Relaxed surfaces of MgTiZnO4 (P4122)

Miller indices refer to the conventional cell with roughly a = 6.0 Å, c = 8.4 Å. A slab's termination, or an adsorbate's site, needn't be the most stable one. Unless it was free, the lattice is the bulk crystal's, which may come from another functional.

A (110) slab (12 Mg, 48 O, 12 Ti and 12 Zn atoms), relaxed in r2SCAN:
84
Lattice="8.3799 0 0 0 8.4309 0 0 0 27.3464" pbc="T T F"
Zn 1.011 6.335 8.077
O 0.246 1.059 8.295
O 4.187 5.512 8.344
O 6.135 7.29 8.307
O 2.261 7.541 8.328
O 2.033 3 8.355
Mg 0.012 3.057 8.43
O 8.21 5.075 8.419
Mg 6.182 5.27 8.438
O 3.973 0.824 8.467
Ti 2.094 1.193 8.603
O 6.362 3.255 8.577
Ti 4.335 7.37 8.596
Zn 7.332 0.034 9.312
Zn 3.18 4.211 9.352
Ti 6.239 3.061 10.33
O 2.139 0.997 10.445
O 4.162 7.432 10.442
Mg 4.206 1.049 10.525
O 8.251 3.274 10.499
O 6.409 5.144 10.509
O 0.037 7.158 10.478
Mg 2.104 7.38 10.546
O 6.267 1.185 10.556
O 4.314 3.132 10.625
Ti 8.319 5.238 10.6
O 1.938 5.285 10.595
Zn 1.037 2.142 11.608
Zn 5.27 6.308 11.606
O 6.141 3.124 12.529
O 0.107 5.295 12.498
Mg 6.307 1.043 12.597
O 4.227 1.21 12.573
Ti 2.164 5.296 12.648
O 2.055 7.203 12.557
Mg 0.005 7.4 12.57
Ti 4.242 3.09 12.669
O 2.237 3.299 12.653
O 4.066 5.162 12.662
O 8.354 0.986 12.777
O 6.326 7.431 12.801
Zn 3.108 0.015 13.657
Zn 7.298 4.201 13.689
O 2.136 5.216 14.546
O 4.164 3.229 14.569
O 6.427 0.916 14.693
Ti 0.052 1.125 14.677
Mg 2.117 3.172 14.75
Ti 6.354 7.35 14.699
O 8.256 7.485 14.685
O 1.951 1.092 14.818
O 0.037 3.006 14.774
Mg 4.195 5.247 14.776
O 6.245 5.444 14.79
O 4.297 7.351 14.848
Zn 5.227 2.074 15.738
Zn 1.08 6.339 15.741
O 0.124 1.083 16.722
Ti 4.129 7.408 16.746
O 4.061 0.941 16.847
O 2.077 3.03 16.79
Mg 0.016 3.166 16.821
Mg 6.294 5.266 16.8
O 6.128 7.361 16.751
O 2.219 7.502 16.837
O 6.329 3.218 16.902
O 8.352 5.214 16.904
O 4.227 5.488 16.869
Ti 2.049 1.155 17.016
Zn 7.37 0.005 17.994
Zn 3.142 4.181 18.034
Ti 6.284 3.023 18.744
O 2.172 0.96 18.77
Ti 0.145 5.276 18.751
Mg 4.202 1.158 18.916
O 8.163 3.392 18.879
Mg 1.992 7.377 18.908
O 4.02 7.572 18.927
O 6.223 1.215 18.991
O 6.451 5.105 19.018
O 1.945 5.356 19.039
O 8.377 7.134 19.003
O 4.436 3.156 19.051
Zn 5.201 6.312 19.269

A (110) slab (12 Mg, 48 O, 12 Ti and 12 Zn atoms), relaxed in r2SCAN with the first 28 atoms held:
84
Lattice="8.3799 0 0 0 8.4309 0 0 0 26.4106" pbc="T T F"
O 4.215 1.214 11.627
O 6.149 3.131 11.565
O 0.136 5.3 11.565
O 2.07 7.217 11.627
Mg 6.285 1.044 11.674
Ti 4.19 3.105 11.74
O 2.231 3.28 11.714
O 4.054 5.151 11.714
Ti 2.095 5.326 11.74
Mg 0 7.387 11.674
O 8.355 0.997 11.843
O 6.31 7.434 11.843
Zn 7.332 4.215 12.723
Zn 3.142 0 12.751
O 4.165 3.218 13.632
O 2.12 5.213 13.632
Ti 0 1.111 13.735
Ti 6.285 7.32 13.735
O 6.421 0.936 13.761
O 0.025 3.002 13.848
Mg 2.095 3.172 13.801
Mg 4.19 5.259 13.801
O 6.26 5.429 13.848
O 8.244 7.495 13.761
O 1.959 1.084 13.909
O 4.326 7.347 13.909
Zn 5.237 2.094 14.845
Zn 1.047 6.337 14.845
O 0.201 1.113 7.391
O 6.084 7.318 7.391
O 3.98 0.841 7.516
O 2.053 2.956 7.463
Mg 0.05 3.119 7.48
Mg 6.235 5.312 7.48
O 4.232 5.475 7.463
O 2.305 7.59 7.516
O 6.384 3.284 7.633
O 8.281 5.147 7.633
Ti 2.028 1.11 7.66
Ti 4.257 7.321 7.66
Zn 7.332 0 8.345
Zn 3.142 4.215 8.386
Ti 6.282 3.091 9.386
Ti 0.003 5.34 9.386
O 2.14 0.983 9.533
Mg 4.213 1.064 9.545
Mg 2.072 7.366 9.545
O 4.145 7.448 9.533
O 6.268 1.198 9.646
O 8.24 3.286 9.569
O 6.425 5.145 9.569
O 0.017 7.233 9.646
O 4.3 3.143 9.757
O 1.985 5.288 9.757
Zn 1.056 2.19 10.539
Zn 5.229 6.241 10.539
Ti 2.108 1.046 15.814
Mg 8.372 3.183 15.805
Mg 6.293 5.248 15.805
Ti 4.177 7.385 15.814
O 0.16 1.114 15.945
O 6.125 7.317 15.945
O 4.083 0.94 15.976
O 2.03 2.973 15.983
O 4.255 5.458 15.983
O 2.202 7.49 15.976
O 6.344 3.228 16.087
O 8.321 5.203 16.087
Zn 7.332 0 17.037
Zn 3.142 4.215 17.027
Ti 6.181 3.058 17.9
Ti 0.104 5.373 17.9
O 2.242 0.894 18.042
Mg 4.235 1.097 18.002
Mg 2.05 7.334 18.002
O 4.043 7.537 18.042
O 6.265 1.248 18.154
O 4.373 3.131 18.162
O 1.912 5.3 18.162
O 0.02 7.183 18.154
Zn 1.046 2.139 18.333
O 8.177 3.375 18.259
O 6.488 5.056 18.259
Zn 5.239 6.292 18.333

A (001) slab (16 Mg, 64 O, 16 Ti and 16 Zn atoms), relaxed in r2SCAN:
112
Lattice="8.4309 0 0 0 8.4309 0 0 0 31.4598" pbc="T T F"
Zn 2.223 8.221 8.058
O 0.878 7.091 8.214
O 5.299 7.608 8.221
O 1.174 3.311 8.27
O 7.279 0.93 8.416
O 5.141 2.843 8.406
Mg 3.202 3.213 8.407
O 2.964 5.239 8.388
Mg 7.298 7.353 8.408
O 3.295 1.132 8.48
Ti 5.461 1.057 8.585
Ti 1.125 5.103 8.595
O 7.575 5.316 8.596
Zn 0.006 2.165 9.328
Zn 4.29 6.348 9.28
O 5.161 1.084 10.444
Mg 5.262 3.185 10.439
O 0.972 5.288 10.435
Ti 7.254 5.296 10.407
O 1.219 0.978 10.471
O 3.22 3.003 10.485
O 5.391 5.217 10.502
O 7.424 7.205 10.485
Ti 3.093 1.141 10.566
O 7.351 3.274 10.614
Mg 0.985 7.361 10.551
O 3.103 7.502 10.587
Zn 2.117 4.183 11.601
Zn 6.346 8.402 11.587
O 3.115 0.948 12.455
O 5.421 3.217 12.545
O 7.337 5.131 12.455
Mg 1.02 1.032 12.598
O 7.436 1.216 12.623
Ti 7.313 3.13 12.567
Mg 5.269 5.256 12.584
O 3.224 5.421 12.625
Ti 3.115 7.29 12.557
O 1.214 7.43 12.572
O 0.937 3.11 12.73
O 5.13 7.34 12.719
Zn 4.222 2.114 13.646
Zn 8.409 6.295 13.622
O 7.492 3.133 14.547
O 3.27 7.347 14.531
Mg 7.373 1.047 14.678
O 0.989 1.208 14.668
Ti 1.092 3.095 14.69
O 2.991 3.221 14.708
Mg 3.164 5.26 14.695
O 5.204 5.428 14.66
Ti 5.308 7.316 14.692
O 7.202 7.432 14.698
O 5.289 0.937 14.813
O 1.073 5.152 14.821
Zn 6.339 4.221 15.732
Zn 2.124 8.426 15.728
O 1.073 3.279 16.646
O 5.289 7.495 16.639
O 7.206 0.995 16.751
Ti 5.307 1.121 16.77
O 5.204 3.007 16.792
Mg 3.158 3.168 16.782
O 2.986 5.215 16.762
Ti 1.092 5.33 16.768
O 0.989 7.218 16.8
Mg 7.379 7.386 16.765
O 3.277 1.083 16.912
O 7.485 5.3 16.929
Zn 0.007 2.101 17.814
Zn 4.193 6.352 17.838
O 5.152 1.105 18.73
O 0.914 5.306 18.741
O 3.221 2.999 18.837
O 7.439 7.225 18.835
O 1.206 0.999 18.914
Ti 3.098 1.086 18.892
Mg 5.235 3.183 18.862
O 5.43 5.217 18.888
Ti 7.331 5.356 18.903
Mg 1.053 7.39 18.876
O 7.33 3.267 19.005
O 3.121 7.515 19.005
Zn 6.333 0.032 19.859
Zn 2.13 4.244 19.872
O 3.136 0.941 20.846
Ti 7.309 3.074 20.894
O 7.319 5.145 20.873
Mg 5.2 5.286 20.909
Mg 1.046 1.03 21.021
O 7.436 1.212 20.975
O 0.945 3.132 21.015
O 5.434 3.237 20.988
O 3.208 5.442 20.975
O 1.175 7.429 20.958
O 5.188 7.358 21.025
Ti 3.039 7.35 21.052
Zn 4.221 2.05 22.132
Zn 0.074 6.299 22.18
Ti 1.245 3.159 22.875
O 3.359 7.33 22.863
Ti 5.34 7.543 22.864
O 7.511 3.084 22.98
O 3.063 3.286 23.044
Mg 7.417 1.002 23.053
O 0.926 1.373 23.054
Mg 3.082 5.293 23.051
O 7.179 7.407 23.071
O 5.389 0.905 23.19
O 1.084 5.038 23.239
O 5.094 5.555 23.246
Zn 6.438 4.426 23.401

A (103) slab (20 Mg, 80 O, 20 Ti and 20 Zn atoms), relaxed in r2SCAN with the first 47 atoms held:
140
Lattice="5.9616 0 0 0 19.7506 0 0 0 27.3287" pbc="T T F"
O 3.086 14.782 11.372
Mg 1.476 3.555 11.855
Ti 4.551 13.431 11.855
O 3.086 12.08 12.338
O 2.876 2.092 12.39
O 1.552 6.991 12.409
O 5.809 12.137 12.434
O 0.153 2.129 12.496
O 4.398 16.87 12.53
O 1.563 16.891 12.575
O 4.409 7.106 12.655
Zn 1.5 8.929 12.808
Zn 4.461 18.822 12.799
Ti 1.41 0.856 13.12
Mg 0 5.781 13.126
Mg 4.485 10.732 13.12
Mg 0 15.682 13.114
Ti 2.981 15.742 13.086
Ti 2.981 5.721 13.154
Zn 4.461 2.641 13.44
Zn 1.5 12.535 13.432
O 4.409 14.357 13.584
O 1.563 4.572 13.665
O 4.398 4.593 13.71
O 0.153 19.334 13.744
O 5.809 9.326 13.805
O 1.552 14.473 13.831
O 2.876 19.371 13.849
O 3.086 9.384 13.902
Ti 4.551 8.032 14.384
Mg 1.476 17.908 14.384
O 1.552 1.592 14.938
O 3.086 6.681 14.867
O 2.876 16.444 14.92
O 5.809 6.738 14.963
O 0.153 16.482 15.025
O 1.563 11.492 15.104
O 4.398 11.471 15.059
O 4.409 1.708 15.185
Zn 1.5 3.53 15.337
Zn 4.461 13.423 15.329
Mg 4.485 5.333 15.649
Mg 0 10.284 15.643
Ti 2.981 10.343 15.615
Ti 1.41 15.208 15.649
Ti 2.981 0.323 15.683
Mg 0 0.383 15.655
O 0.251 2.66 7.2
O 0.211 12.817 7.346
O 1.563 17.768 7.421
O 1.608 7.737 7.547
O 4.452 7.885 7.457
O 4.368 17.842 7.694
Zn 4.369 9.621 8.049
Zn 1.573 19.602 7.999
Mg 4.764 1.839 8.06
Mg 5.949 6.667 8.053
Mg 0.016 16.639 8.094
Ti 3.075 6.823 8.172
Ti 1.218 11.696 8.229
Ti 2.854 16.712 8.22
Zn 1.121 3.643 8.415
O 4.371 5.454 8.453
O 2.82 10.596 8.559
Zn 4.947 13.642 8.57
O 1.551 15.402 8.584
O 4.404 15.411 8.556
O 3.203 0.556 8.677
O 0.076 10.36 8.702
O 5.877 0.327 8.792
O 1.548 5.464 8.793
Mg 1.449 8.897 9.233
Ti 4.568 18.852 9.271
O 4.444 2.552 9.945
O 2.904 7.579 9.872
O 1.455 12.442 9.88
O 3.026 17.502 9.878
O 5.794 17.541 9.935
O 0.155 7.545 9.958
O 1.587 2.562 10.063
Zn 4.403 4.518 10.148
O 4.4 12.498 10.076
Zn 1.53 14.476 10.265
Mg 0.007 1.341 10.621
Ti 3.003 1.453 10.572
Ti 1.375 6.207 10.622
Mg 4.477 16.158 10.598
Ti 2.985 11.155 10.663
Mg 5.942 11.151 10.677
O 4.38 0.023 11.022
Zn 4.501 7.976 10.962
O 1.582 9.991 11.048
Zn 1.422 17.984 10.997
O 4.358 9.996 11.107
O 1.572 0.151 11.238
O 0.117 4.988 11.191
O 5.788 14.704 11.219
O 2.855 5.041 11.276
Zn 4.467 17.005 15.935
Zn 1.504 7.004 16.041
O 4.407 8.96 16.079
O 0.15 13.895 16.199
O 1.545 18.921 16.164
O 4.397 18.936 16.201
O 3.11 3.937 16.331
O 5.824 3.907 16.266
O 1.539 9.029 16.296
O 2.855 13.991 16.331
Mg 1.507 12.527 16.95
Ti 4.439 2.75 16.95
O 3.076 1.263 17.403
O 2.877 11.049 17.403
O 1.461 15.961 17.448
O 5.777 1.274 17.503
O 4.479 6.073 17.594
O 0.214 11.047 17.564
O 4.406 16.062 17.642
O 1.572 6.146 17.73
Zn 1.299 17.911 17.895
Zn 4.504 7.952 17.986
Zn 1.427 2.039 18.097
Mg 0.088 4.84 18.065
Ti 1.466 9.611 18.073
Zn 4.522 11.743 18.112
Mg 5.89 14.667 18.069
Mg 4.485 19.688 18.156
Ti 2.926 14.625 18.414
Ti 3.019 4.931 18.545
O 4.469 3.609 18.582
O 4.391 13.512 18.653
O 1.499 13.6 18.677
O 1.574 3.727 18.803
O 2.908 8.764 18.823
O 2.974 18.452 18.765
O 0.26 8.496 18.851
O 5.658 18.195 18.973
Ti 4.124 17.157 19.121
Mg 1.769 7.255 19.377
O 3.253 15.751 19.892
O 2.928 5.873 20.002
